Relaxed structures from a DFT study of these cases:
- MoCl5 adsorbed on a full inhibitor layer of butanoic acid (bound by nPrCOOH + NH2* → C4H7O2* + NH3; 4.3 per nm²) on amorphous Si3N4 with 4.3 NH2 and 4.3 NH per nm²
- the reaction N-H* + MoCl5 → N-MoCl4* + HCl at a full inhibitor layer of butanoic acid (bound by nPrCOOH + NH2* → C4H7O2* + NH3; 4.3 per nm²) on amorphous Si3N4 with 4.3 NH2 and 4.3 NH per nm²
- the reaction [C4H7O2]* + MoCl5 → Cl* + [C4H7O2]MoCl4 at a full inhibitor layer of butanoic acid (bound by nPrCOOH + NH2* → C4H7O2* + NH3; 4.3 per nm²) on amorphous Si3N4 with 4.3 NH2 and 4.3 NH per nm²
- MoCl5 adsorbed on a full inhibitor layer of butanoic acid (bound by nPrCOOH + NH2* → C4H7O2* + NH3; 4.3 per nm²), less one molecule per cell, on amorphous Si3N4 with 4.3 NH2 and 4.3 NH per nm²
- the reaction N-H* + MoCl5 → N-MoCl4* + HCl at a full inhibitor layer of butanoic acid (bound by nPrCOOH + NH2* → C4H7O2* + NH3; 4.3 per nm²), less one molecule per cell, on amorphous Si3N4 with 4.3 NH2 and 4.3 NH per nm²
- the reaction [C4H7O2]* + MoCl5 → Cl* + [C4H7O2]MoCl4 at a full inhibitor layer of butanoic acid (bound by nPrCOOH + NH2* → C4H7O2* + NH3; 4.3 per nm²), less one molecule per cell, on amorphous Si3N4 with 4.3 NH2 and 4.3 NH per nm²

They can include metastable forms and reference structures, such as a clean host or a free molecule. Learned potentials proposed many of the starting structures, and made any amorphous part.

A slab (C16H48N42O8Si31), relaxed in r2SCAN+rVV10 with the first 39 atoms held:
145
Lattice="10.7284 0 0 0.5929 10.8538 0 0 0 27.5" pbc="T T F"
H 2.188 4.547 6
H 5.754 2.33 6.18
H 10.494 4.261 6.169
H 3.997 7.335 6.398
H 6.981 8.052 6.417
H 3.483 2.948 6.589
H 6.258 10.457 6.727
H 5.228 4.859 6.786
Si 1.007 4.577 6.898
H 1.956 8.568 7.009
H 10.335 1.802 7.178
N 3.734 6.919 7.282
Si 5.192 1.868 7.478
N 3.711 2.662 7.536
N 8.811 6.255 7.483
H 2.967 10.382 7.474
N 5.474 0.144 7.553
H 8.732 0.884 7.605
H 11.187 8.916 7.608
N 0.959 6.191 7.706
Si 7.428 7.49 7.714
N 8.138 0.096 7.828
Si 4.791 5.75 7.882
Si 2.231 7.385 7.867
N 10.335 8.554 8.019
N 1.193 3.546 8.275
Si 10.277 6.88 8.401
N 3.258 10.443 8.433
Si 10.619 2.415 8.501
N 6.178 6.616 8.522
Si 6.697 0.455 8.707
N 6.376 2.136 8.839
Si 2.889 3.427 8.774
Si 9.291 9.658 8.783
Si 8.696 4.95 8.914
N 7.897 8.588 8.904
N 9.094 3.269 8.985
N 3.942 4.813 9.137
N 2.371 7.853 9.543
Si 2.266 0.798 9.614
N 0.547 1.143 9.558
Si 3.477 9.262 9.638
Si 7.491 3.034 9.835
N 9.802 5.96 9.784
N 7.269 4.741 9.881
N 3.088 2.265 9.994
N 4.976 8.646 10.029
Si 6.635 8.921 10.035
Si 6.418 6.198 10.215
N 7.108 10.532 10.339
N 9.651 10.532 10.301
Si 3.931 5.086 10.83
N 3.413 10.564 10.812
Si 10.527 0.271 10.891
Si 1.963 7.07 11.108
N 7.023 7.593 11.094
N 5.004 6.289 11.232
N 2.302 5.341 11.28
Si 10.031 5.75 11.448
N 7.756 2.47 11.465
Si 8.439 10.325 11.495
Si 3.666 2.451 11.615
N 4.658 3.795 11.646
Si 4.702 7.939 11.637
N 0.961 9.689 11.616
N 10.525 4.114 11.816
N 11.106 7.056 11.751
N 3.031 7.997 12.147
N 4.743 1.253 12.183
N 10.476 1.374 12.252
Si 9.412 2.783 12.298
Si 1.444 4.233 12.324
N 8.964 8.85 12.326
Si 4.369 10.703 12.264
Si 10.638 8.573 12.43
Si 6.445 1.712 12.488
N 8.688 5.992 12.473
Si 7.947 7.494 12.495
N 2.219 2.697 12.559
H 4.887 4.112 12.586
N 5.265 9.276 12.617
Si 2.132 9.362 12.85
N 7.408 0.374 12.879
Si 1.265 1.391 13.182
H 8.604 5.326 13.24
N 2.93 10.84 13.321
H 5.554 9.142 13.577
H 7.848 10.686 13.717
O 6.241 2.693 13.853
N 9.012 3.295 13.888
O 1.324 4.897 13.883
O 7.076 7.622 13.939
N 0.851 8.806 13.876
O 3.531 5.19 14.196
H 8.385 2.733 14.441
H 9.829 3.533 14.439
C 2.395 5.233 14.618
H 0.911 8.099 14.594
O 0.728 1.701 14.721
C 5.803 2.129 15.002
O 5.666 0.931 15.128
C 7.776 7.738 15.093
O 8.955 7.483 15.163
H 3.509 7.855 15.165
C 1.477 1.582 15.847
H 4.59 3.633 15.764
H 6.308 9.048 15.875
H 6.291 3.921 16.021
C 2.026 5.624 16.024
H 1.065 6.148 16.008
O 2.442 2.27 16.059
C 5.522 3.142 16.068
C 3.226 7.849 16.222
C 6.924 8.215 16.234
H 1.528 10.457 16.15
H 2.276 8.379 16.324
H 9.27 9.741 16.396
H 1.842 4.671 16.535
H 6.222 7.404 16.462
H 4.059 5.902 16.631
C 3.104 6.423 16.742
C 0.927 0.52 16.751
H 3.975 8.418 16.774
H 10.592 0.738 16.905
H 7.891 10.721 16.916
C 8.548 9.895 17.201
H 4.71 1.679 17.387
C 5.386 2.534 17.454
C 7.735 8.63 17.454
H 8.397 7.808 17.739
H 6.356 2.145 17.78
H 2.876 6.438 17.812
H 2.738 0.274 17.861
C 1.668 0.363 18.067
H 9.101 10.193 18.095
H 3.854 3.872 18.173
H 7.046 8.791 18.288
C 4.851 3.536 18.465
H 5.493 4.418 18.538
H 1.949 10.276 18.53
H 1.749 2.463 18.593
C 1.416 1.519 19.027
H 0.35 1.608 19.256
H 4.776 3.094 19.461
H 1.948 1.378 19.969

A slab (C16H48N42O8Si31), relaxed in r2SCAN+rVV10 with the first 39 atoms held:
145
Lattice="10.7284 0 0 0.5929 10.8538 0 0 0 27.5" pbc="T T F"
H 2.188 4.547 6
H 5.754 2.33 6.18
H 10.494 4.261 6.169
H 3.997 7.335 6.398
H 6.981 8.052 6.417
H 3.483 2.948 6.589
H 6.258 10.457 6.727
H 5.228 4.859 6.786
Si 1.007 4.577 6.898
H 1.956 8.568 7.009
H 10.335 1.802 7.178
N 3.734 6.919 7.282
Si 5.192 1.868 7.478
N 3.711 2.662 7.536
N 8.811 6.255 7.483
H 2.967 10.382 7.474
N 5.474 0.144 7.553
H 8.732 0.884 7.605
H 11.187 8.916 7.608
N 0.959 6.191 7.706
Si 7.428 7.49 7.714
N 8.138 0.096 7.828
Si 4.791 5.75 7.882
Si 2.231 7.385 7.867
N 10.335 8.554 8.019
N 1.193 3.546 8.275
Si 10.277 6.88 8.401
N 3.258 10.443 8.433
Si 10.619 2.415 8.501
N 6.178 6.616 8.522
Si 6.697 0.455 8.707
N 6.376 2.136 8.839
Si 2.889 3.427 8.774
Si 9.291 9.658 8.783
Si 8.696 4.95 8.914
N 7.897 8.588 8.904
N 9.094 3.269 8.985
N 3.942 4.813 9.137
N 2.371 7.853 9.543
Si 2.266 0.798 9.614
N 0.547 1.144 9.559
Si 3.478 9.262 9.638
Si 7.491 3.034 9.836
N 9.802 5.959 9.785
N 7.269 4.741 9.882
N 3.089 2.265 9.995
N 4.976 8.645 10.029
Si 6.635 8.919 10.035
Si 6.417 6.197 10.215
N 7.107 10.531 10.339
N 9.649 10.535 10.301
Si 3.93 5.086 10.83
N 3.414 10.564 10.811
Si 10.526 0.272 10.891
Si 1.962 7.07 11.107
N 7.025 7.59 11.092
N 5.004 6.288 11.232
N 2.301 5.34 11.279
Si 10.032 5.751 11.449
N 7.756 2.471 11.466
Si 8.437 10.326 11.494
Si 3.665 2.451 11.616
N 4.657 3.795 11.647
Si 4.7 7.938 11.636
N 0.962 9.689 11.611
N 11.106 7.058 11.747
N 10.525 4.114 11.816
N 3.03 7.996 12.145
N 4.743 1.253 12.188
N 10.474 1.372 12.256
Si 9.412 2.784 12.299
Si 1.444 4.233 12.324
N 8.962 8.851 12.323
Si 4.369 10.702 12.263
Si 10.635 8.575 12.425
Si 6.444 1.713 12.49
N 8.698 5.998 12.483
Si 7.946 7.495 12.495
N 2.216 2.695 12.557
H 4.883 4.112 12.588
N 5.265 9.276 12.616
Si 2.13 9.362 12.849
N 7.406 0.373 12.878
Si 1.263 1.39 13.183
H 8.596 5.321 13.237
N 2.931 10.838 13.32
H 5.542 9.137 13.578
H 7.853 10.687 13.719
O 6.246 2.694 13.853
N 9.015 3.299 13.889
O 1.327 4.902 13.881
O 7.066 7.613 13.931
N 0.845 8.812 13.871
O 3.534 5.2 14.187
H 8.393 2.734 14.446
H 9.834 3.54 14.435
C 2.399 5.255 14.607
H 0.894 8.115 14.597
O 0.74 1.692 14.731
C 5.829 2.142 15.017
C 7.734 7.788 15.097
H 3.586 7.851 15.074
O 5.702 0.945 15.163
O 8.921 7.589 15.205
H 4.654 3.694 15.745
C 1.548 1.639 15.822
H 6.275 9.135 15.807
O 2.485 2.382 15.97
H 6.359 3.922 16.028
C 2.028 5.685 16.002
H 1.069 6.212 15.97
C 5.562 3.171 16.069
C 3.262 7.899 16.118
C 6.827 8.268 16.19
H 2.318 8.445 16.157
H 1.462 10.547 16.229
H 6.072 7.489 16.348
H 1.84 4.748 16.54
H 4.056 5.961 16.631
C 3.107 6.501 16.701
H 3.995 8.486 16.673
C 1.098 0.598 16.802
H 0.129 0.932 17.199
H 8.33 9.352 17.256
H 4.679 1.755 17.39
C 5.387 2.582 17.458
C 7.541 8.629 17.48
H 3.627 10.851 17.469
H 6.337 2.156 17.798
H 2.86 6.568 17.765
C 2.095 0.337 17.916
H 8.043 7.744 17.881
H 6.092 10.109 18.108
H 3.889 3.968 18.161
H 2.326 1.279 18.423
H 1.957 9.212 18.426
C 4.879 3.612 18.455
H 5.542 4.48 18.513
C 6.571 9.208 18.501
H 5.783 8.492 18.75
C 2.179 10.163 18.916
H 7.081 9.478 19.427
H 1.261 10.504 19.4
H 4.8 3.188 19.458
H 2.917 9.971 19.696

A slab (C16Cl4H47MoN42O8Si31, net moment 1 μB), relaxed in r2SCAN+rVV10 with the first 39 atoms held:
149
Lattice="10.7284 0 0 0.5929 10.8538 0 0 0 27.5" pbc="T T F"
H 2.188 4.547 6
H 5.754 2.33 6.18
H 10.494 4.261 6.169
H 3.997 7.335 6.398
H 6.981 8.052 6.417
H 3.483 2.948 6.589
H 6.258 10.457 6.727
H 5.228 4.859 6.786
Si 1.007 4.577 6.898
H 1.956 8.568 7.009
H 10.335 1.802 7.178
N 3.734 6.919 7.282
Si 5.192 1.868 7.478
N 3.711 2.662 7.536
N 8.811 6.255 7.483
H 2.967 10.382 7.474
N 5.474 0.144 7.553
H 8.732 0.884 7.605
H 11.187 8.916 7.608
N 0.959 6.191 7.706
Si 7.428 7.49 7.714
N 8.138 0.096 7.828
Si 4.791 5.75 7.882
Si 2.231 7.385 7.867
N 10.335 8.554 8.019
N 1.193 3.546 8.275
Si 10.277 6.88 8.401
N 3.258 10.443 8.433
Si 10.619 2.415 8.501
N 6.178 6.616 8.522
Si 6.697 0.455 8.707
N 6.376 2.136 8.839
Si 2.889 3.427 8.774
Si 9.291 9.658 8.783
Si 8.696 4.95 8.914
N 7.897 8.588 8.904
N 9.094 3.269 8.985
N 3.942 4.813 9.137
N 2.371 7.853 9.543
Si 2.273 0.798 9.611
N 0.559 1.159 9.561
Si 3.476 9.261 9.636
N 9.805 5.949 9.793
Si 7.473 3.042 9.856
N 7.276 4.752 9.896
N 3.088 2.267 9.99
N 4.977 8.645 10.015
Si 6.631 8.93 10.032
Si 6.412 6.205 10.221
N 7.118 10.536 10.325
N 9.664 10.579 10.273
Si 3.931 5.07 10.831
N 3.415 10.56 10.805
Si 10.539 0.289 10.884
Si 1.986 7.054 11.096
N 6.987 7.611 11.123
N 4.996 6.281 11.227
N 2.293 5.316 11.267
N 7.721 2.512 11.519
Si 10.034 5.776 11.466
Si 8.459 10.343 11.459
Si 3.672 2.449 11.602
N 4.675 3.784 11.639
Si 4.724 7.937 11.63
N 0.98 9.703 11.586
N 0.405 7.058 11.728
N 10.481 4.143 11.943
N 4.747 1.237 12.126
N 3.044 7.991 12.13
N 9.009 8.861 12.219
N 10.482 1.38 12.264
Si 9.391 2.763 12.324
Si 4.374 10.698 12.253
Si 1.452 4.245 12.371
Si 10.663 8.58 12.376
N 8.738 6.107 12.525
Si 7.943 7.59 12.514
Si 6.43 1.649 12.553
N 2.225 2.699 12.565
H 4.871 4.112 12.585
N 5.264 9.277 12.609
Si 2.146 9.359 12.823
N 7.427 0.331 12.857
Si 1.281 1.39 13.205
H 8.568 5.457 13.274
N 2.93 10.838 13.304
H 5.574 9.196 13.568
H 8.012 10.63 13.714
N 0.857 8.793 13.841
O 1.452 4.976 13.901
N 8.926 2.82 14.025
O 3.686 5.113 14.034
O 7.188 7.76 13.998
O 6.064 2.336 14.066
H 9.102 1.847 14.306
C 2.595 5.267 14.541
H 0.96 8.055 14.524
Cl 6.759 4.969 14.571
O 0.789 1.816 14.716
H 3.982 7.69 14.701
O 5.172 0.436 14.895
C 5.282 1.64 14.946
C 7.683 8.378 15.12
O 8.282 9.421 15.066
H 3.542 2.596 15.57
Mo 8.229 3.637 15.648
C 3.77 7.861 15.759
H 2.856 8.458 15.828
H 1.232 10.353 15.822
C 4.572 2.505 15.944
H 4.982 3.514 15.931
C 2.4 5.762 15.946
H 2.92 10.765 15.873
C 1.065 1.557 16.027
H 1.489 6.366 15.99
Cl 9.984 4.871 16.152
H 4.575 8.468 16.175
H 8.065 6.74 16.338
C 1.364 0.127 16.352
H 4.496 5.921 16.386
H 6.409 7.223 16.368
C 7.424 7.625 16.386
Cl 8.239 1.506 16.493
H 2.187 4.867 16.546
C 3.596 6.534 16.486
O 1.039 2.461 16.818
H 6.565 10.161 17.049
H 4.083 0.944 17.342
C 4.575 1.92 17.355
Cl 7.095 4.257 17.64
H 3.446 6.703 17.556
C 7.716 8.424 17.646
H 8.708 8.874 17.553
H 5.61 1.742 17.654
C 1.991 10.681 17.844
C 6.682 9.508 17.915
H 2.448 9.695 17.981
H 10.66 10.017 17.978
H 2.851 2.992 18.125
H 5.706 9.07 18.145
H 2.051 0.548 18.343
H 10.311 0.852 18.43
C 3.907 2.852 18.357
H 4.4 3.826 18.358
H 7.761 7.725 18.485
C 0.611 10.707 18.487
H 6.972 10.131 18.763
H 3.98 2.447 19.368
H 0.657 10.419 19.538

A slab (C16H48N42O8Si31), relaxed in r2SCAN+rVV10 with the first 39 atoms held:
145
Lattice="10.7284 0 0 0.5929 10.8538 0 0 0 27.5" pbc="T T F"
H 2.188 4.547 6
H 5.754 2.33 6.18
H 10.494 4.261 6.169
H 3.997 7.335 6.398
H 6.981 8.052 6.417
H 3.483 2.948 6.589
H 6.258 10.457 6.727
H 5.228 4.859 6.786
Si 1.007 4.577 6.898
H 1.956 8.568 7.009
H 10.335 1.802 7.178
N 3.734 6.919 7.282
Si 5.192 1.868 7.478
N 3.711 2.662 7.536
N 8.811 6.255 7.483
H 2.967 10.382 7.474
N 5.474 0.144 7.553
H 8.732 0.884 7.605
H 11.187 8.916 7.608
N 0.959 6.191 7.706
Si 7.428 7.49 7.714
N 8.138 0.096 7.828
Si 4.791 5.75 7.882
Si 2.231 7.385 7.867
N 10.335 8.554 8.019
N 1.193 3.546 8.275
Si 10.277 6.88 8.401
N 3.258 10.443 8.433
Si 10.619 2.415 8.501
N 6.178 6.616 8.522
Si 6.697 0.455 8.707
N 6.376 2.136 8.839
Si 2.889 3.427 8.774
Si 9.291 9.658 8.783
Si 8.696 4.95 8.914
N 7.897 8.588 8.904
N 9.094 3.269 8.985
N 3.942 4.813 9.137
N 2.371 7.853 9.543
Si 2.257 0.796 9.614
N 0.537 1.142 9.563
Si 3.479 9.262 9.635
Si 7.493 3.033 9.836
N 9.8 5.958 9.788
N 7.273 4.742 9.89
N 3.078 2.264 9.992
N 4.978 8.647 10.031
Si 6.638 8.915 10.036
Si 6.419 6.198 10.213
N 7.104 10.528 10.342
N 9.643 10.52 10.316
Si 3.934 5.086 10.829
N 3.404 10.559 10.809
Si 10.517 0.276 10.902
Si 1.967 7.068 11.102
N 7.039 7.584 11.083
N 5.005 6.291 11.231
N 2.308 5.341 11.281
N 7.761 2.464 11.46
Si 10.038 5.754 11.456
Si 8.425 10.323 11.51
Si 3.66 2.454 11.61
N 4.662 3.792 11.635
Si 4.699 7.941 11.636
N 0.952 9.694 11.623
N 11.109 7.066 11.729
N 10.533 4.116 11.82
N 3.029 7.995 12.145
N 4.738 1.254 12.168
N 10.475 1.372 12.27
Si 9.414 2.788 12.312
Si 1.45 4.237 12.336
Si 4.365 10.705 12.255
Si 10.632 8.569 12.421
N 8.948 8.848 12.368
Si 6.433 1.723 12.477
N 8.749 6.034 12.54
Si 7.915 7.489 12.515
N 2.22 2.695 12.561
H 4.878 4.105 12.58
N 5.265 9.28 12.614
Si 2.128 9.36 12.847
N 7.382 0.379 12.886
Si 1.269 1.392 13.2
H 8.553 5.288 13.211
N 2.926 10.837 13.312
H 5.484 9.138 13.592
H 7.815 10.686 13.719
O 6.259 2.736 13.815
N 8.995 3.327 13.88
O 1.361 4.951 13.874
O 6.953 7.476 13.868
N 0.852 8.782 13.877
O 3.579 4.935 14.222
H 8.279 2.854 14.403
H 9.791 3.517 14.478
H 0.98 8.039 14.55
C 2.46 5.204 14.606
O 0.758 1.83 14.706
H 4.012 7.585 14.832
C 5.781 2.264 14.988
H 8.625 9.132 14.97
O 5.412 1.115 15.122
C 7.246 7.543 15.204
H 6.998 9.623 15.391
C 7.779 8.884 15.623
H 5.67 4.276 15.652
H 3.035 0.758 15.901
C 2.154 5.803 15.949
H 1.281 6.458 15.863
O 7.009 6.622 15.932
C 3.74 7.792 15.87
H 2.918 8.513 15.872
H 2.192 10.632 15.942
C 1.253 1.863 15.969
C 5.854 3.288 16.079
C 2.057 0.665 16.388
H 6.908 3.308 16.396
H 4.594 8.267 16.358
H 1.813 4.962 16.564
H 4.198 5.822 16.578
C 3.348 6.505 16.584
O 1.004 2.809 16.672
H 9.451 10.726 16.766
H 3.914 3.173 16.983
C 8.177 8.999 17.084
H 7.205 0.272 17.238
C 4.955 2.984 17.268
H 8.982 8.289 17.295
C 8.618 10.421 17.405
H 5.02 1.918 17.503
H 3.113 6.713 17.631
H 7.336 8.703 17.715
C 2.2 0.524 17.896
H 3.567 10.631 18.095
H 1.121 10.022 18.159
H 2.554 1.469 18.315
H 5.311 4.88 18.272
H 0.124 0.869 18.417
H 8.942 10.516 18.442
C 5.327 3.811 18.491
C 0.897 0.114 18.569
H 6.335 3.563 18.833
H 4.637 3.625 19.316
H 1.621 10.835 19.644

A slab (C16H48N42O8Si31), relaxed in r2SCAN+rVV10 with the first 39 atoms held:
145
Lattice="10.7284 0 0 0.5929 10.8538 0 0 0 27.5" pbc="T T F"
H 2.188 4.547 6
H 5.754 2.33 6.18
H 10.494 4.261 6.169
H 3.997 7.335 6.398
H 6.981 8.052 6.417
H 3.483 2.948 6.589
H 6.258 10.457 6.727
H 5.228 4.859 6.786
Si 1.007 4.577 6.898
H 1.956 8.568 7.009
H 10.335 1.802 7.178
N 3.734 6.919 7.282
Si 5.192 1.868 7.478
N 3.711 2.662 7.536
N 8.811 6.255 7.483
H 2.967 10.382 7.474
N 5.474 0.144 7.553
H 8.732 0.884 7.605
H 11.187 8.916 7.608
N 0.959 6.191 7.706
Si 7.428 7.49 7.714
N 8.138 0.096 7.828
Si 4.791 5.75 7.882
Si 2.231 7.385 7.867
N 10.335 8.554 8.019
N 1.193 3.546 8.275
Si 10.277 6.88 8.401
N 3.258 10.443 8.433
Si 10.619 2.415 8.501
N 6.178 6.616 8.522
Si 6.697 0.455 8.707
N 6.376 2.136 8.839
Si 2.889 3.427 8.774
Si 9.291 9.658 8.783
Si 8.696 4.95 8.914
N 7.897 8.588 8.904
N 9.094 3.269 8.985
N 3.942 4.813 9.137
N 2.371 7.853 9.543
Si 2.258 0.795 9.615
N 0.538 1.142 9.562
Si 3.48 9.262 9.637
Si 7.493 3.032 9.837
N 9.799 5.959 9.788
N 7.274 4.742 9.892
N 3.077 2.264 9.993
N 4.979 8.647 10.036
Si 6.638 8.915 10.037
Si 6.417 6.198 10.214
N 7.104 10.528 10.34
N 9.643 10.524 10.314
Si 3.932 5.087 10.829
N 3.407 10.56 10.81
Si 10.518 0.28 10.901
Si 1.967 7.067 11.101
N 7.039 7.584 11.085
N 5.005 6.29 11.231
N 2.304 5.34 11.278
N 7.761 2.462 11.462
Si 10.037 5.755 11.456
Si 8.425 10.327 11.508
Si 3.661 2.453 11.609
N 4.661 3.791 11.633
Si 4.7 7.938 11.641
N 0.953 9.696 11.619
N 11.109 7.067 11.726
N 10.528 4.115 11.818
N 3.028 7.994 12.145
N 4.739 1.253 12.164
N 10.475 1.373 12.271
Si 9.412 2.787 12.313
Si 1.446 4.237 12.332
Si 4.368 10.703 12.257
Si 10.633 8.571 12.414
N 8.95 8.851 12.363
Si 6.433 1.721 12.48
N 8.752 6.038 12.548
Si 7.917 7.494 12.517
N 2.221 2.698 12.565
H 4.886 4.109 12.574
N 5.268 9.276 12.625
Si 2.129 9.36 12.842
N 7.381 0.377 12.888
Si 1.271 1.392 13.202
H 8.551 5.278 13.201
N 2.926 10.836 13.313
H 5.449 9.122 13.61
H 7.804 10.669 13.71
O 6.26 2.736 13.813
N 8.99 3.326 13.882
O 1.343 4.945 13.874
O 6.954 7.479 13.877
N 0.853 8.782 13.872
O 3.565 5.065 14.151
H 8.264 2.854 14.397
H 9.787 3.492 14.486
H 0.984 8.039 14.543
C 2.445 5.245 14.581
O 0.748 1.832 14.703
H 3.882 7.649 14.829
H 9.19 8.233 14.92
C 5.697 2.301 14.969
O 5.287 1.168 15.1
C 7.303 7.24 15.179
H 7.167 9.827 15.388
H 9.546 10.65 15.361
H 5.307 4.279 15.529
C 8.433 8.086 15.693
O 6.652 6.488 15.849
H 2.944 0.708 15.886
H 1.237 6.396 15.903
C 3.642 7.834 15.881
H 2.8 8.53 15.926
C 1.162 1.814 15.994
C 5.694 3.376 16.008
C 2.143 5.782 15.953
H 2.1 10.59 15.96
C 7.893 9.463 16.124
H 6.742 3.617 16.228
H 4.502 8.325 16.341
C 9.011 10.481 16.3
C 1.978 0.621 16.399
H 1.852 4.907 16.548
H 8.891 7.579 16.544
H 4.197 5.884 16.568
C 3.314 6.525 16.585
H 8.025 0.583 16.651
O 0.84 2.718 16.723
H 3.91 2.737 17.01
H 9.741 10.132 17.034
H 7.328 9.344 17.053
C 4.93 3.031 17.278
H 5.639 1.002 17.575
H 3.078 6.716 17.636
C 2.156 0.478 17.903
H 4.839 3.946 17.869
C 5.587 1.944 18.121
H 3.558 10.619 18.085
H 1.166 9.889 18.224
H 2.478 1.435 18.32
H 0.071 0.718 18.446
H 6.603 2.236 18.401
C 0.888 0.012 18.605
H 5.028 1.771 19.042
H 1.635 10.768 19.68

A slab (C16Cl5H48MoN42O8Si31, net moment 1.1 μB), relaxed in r2SCAN+rVV10 with the first 39 atoms held:
151
Lattice="10.7284 0 0 0.5929 10.8538 0 0 0 27.5" pbc="T T F"
H 2.188 4.547 6
H 5.754 2.33 6.18
H 10.494 4.261 6.169
H 3.997 7.335 6.398
H 6.981 8.052 6.417
H 3.483 2.948 6.589
H 6.258 10.457 6.727
H 5.228 4.859 6.786
Si 1.007 4.577 6.898
H 1.956 8.568 7.009
H 10.335 1.802 7.178
N 3.734 6.919 7.282
Si 5.192 1.868 7.478
N 3.711 2.662 7.536
N 8.811 6.255 7.483
H 2.967 10.382 7.474
N 5.474 0.144 7.553
H 8.732 0.884 7.605
H 11.187 8.916 7.608
N 0.959 6.191 7.706
Si 7.428 7.49 7.714
N 8.138 0.096 7.828
Si 4.791 5.75 7.882
Si 2.231 7.385 7.867
N 10.335 8.554 8.019
N 1.193 3.546 8.275
Si 10.277 6.88 8.401
N 3.258 10.443 8.433
Si 10.619 2.415 8.501
N 6.178 6.616 8.522
Si 6.697 0.455 8.707
N 6.376 2.136 8.839
Si 2.889 3.427 8.774
Si 9.291 9.658 8.783
Si 8.696 4.95 8.914
N 7.897 8.588 8.904
N 9.094 3.269 8.985
N 3.942 4.813 9.137
N 2.371 7.853 9.543
Si 2.259 0.797 9.613
N 0.538 1.14 9.563
Si 3.478 9.261 9.636
Si 7.489 3.033 9.838
N 9.806 5.956 9.781
N 7.271 4.742 9.885
N 3.081 2.263 9.992
N 4.98 8.646 10.032
Si 6.641 8.918 10.04
Si 6.42 6.198 10.217
N 7.107 10.53 10.343
N 9.644 10.52 10.315
Si 3.934 5.088 10.83
N 3.409 10.56 10.808
Si 10.518 0.274 10.901
Si 1.967 7.07 11.105
N 7.044 7.585 11.087
N 5.006 6.294 11.231
N 2.306 5.343 11.277
Si 10.049 5.751 11.444
N 7.754 2.464 11.464
Si 8.428 10.322 11.514
Si 3.665 2.453 11.609
N 4.665 3.792 11.631
Si 4.697 7.942 11.644
N 0.955 9.695 11.628
N 11.11 7.067 11.735
N 10.543 4.115 11.811
N 3.029 7.998 12.145
N 4.741 1.254 12.17
N 10.469 1.379 12.265
Si 9.412 2.793 12.29
Si 1.457 4.236 12.333
Si 4.368 10.706 12.257
Si 10.634 8.572 12.433
N 8.952 8.845 12.361
Si 6.435 1.711 12.495
N 8.736 6.008 12.498
Si 7.938 7.481 12.512
N 2.22 2.693 12.559
H 4.885 4.107 12.575
N 5.269 9.283 12.613
N 7.389 0.369 12.896
Si 2.131 9.36 12.855
Si 1.264 1.391 13.188
H 8.589 5.286 13.204
N 2.932 10.839 13.314
H 5.494 9.163 13.594
H 7.833 10.676 13.734
O 6.235 2.705 13.849
N 8.982 3.347 13.846
O 1.371 4.92 13.888
N 0.853 8.794 13.879
O 3.6 5.095 14.086
H 8.201 2.959 14.346
Cl 6.928 7.409 14.329
H 9.752 3.561 14.465
C 2.494 5.228 14.565
H 0.936 8.104 14.611
O 0.768 1.692 14.744
H 3.832 7.682 14.786
C 5.726 2.174 14.998
O 5.477 0.996 15.108
C 1.629 1.583 15.811
H 4.676 3.796 15.76
C 3.637 7.839 15.85
H 9.46 1.356 15.919
H 2.762 8.486 15.948
H 1.885 10.381 15.88
O 2.444 2.436 16.039
H 6.389 3.907 16.031
C 2.239 5.721 15.96
H 1.305 6.291 15.975
C 5.546 3.206 16.069
H 7.837 1.884 16.247
H 4.489 8.371 16.278
H 10.531 3.72 16.417
H 8.874 4.331 16.548
H 2.042 4.817 16.548
H 4.312 5.905 16.49
C 3.404 6.508 16.549
C 1.388 0.337 16.608
C 8.75 1.535 16.737
O 8.422 10.148 16.679
H 0.394 0.419 17.062
C 9.693 3.867 17.104
H 3.427 0.118 17.212
C 8.428 0.222 17.344
Cl 10.33 8.024 17.26
H 4.521 1.895 17.397
C 5.336 2.614 17.454
H 3.208 6.676 17.612
C 2.437 0.049 17.67
C 9.27 2.553 17.748
Cl 7.352 6.858 17.661
H 6.22 2.046 17.759
H 10.013 4.585 17.86
H 2.912 9.864 17.99
Mo 8.371 8.804 18.232
H 10.113 2.12 18.294
H 4.087 4.192 18.25
H 8.492 2.736 18.495
C 5.02 3.678 18.493
O 9.301 10.768 18.535
H 2.419 2.015 18.594
H 5.807 4.435 18.55
Cl 6.297 9.722 18.63
C 2.335 0.966 18.882
H 1.377 0.826 19.39
H 4.908 3.235 19.484
H 3.126 0.752 19.602
Cl 8.981 8.523 20.342
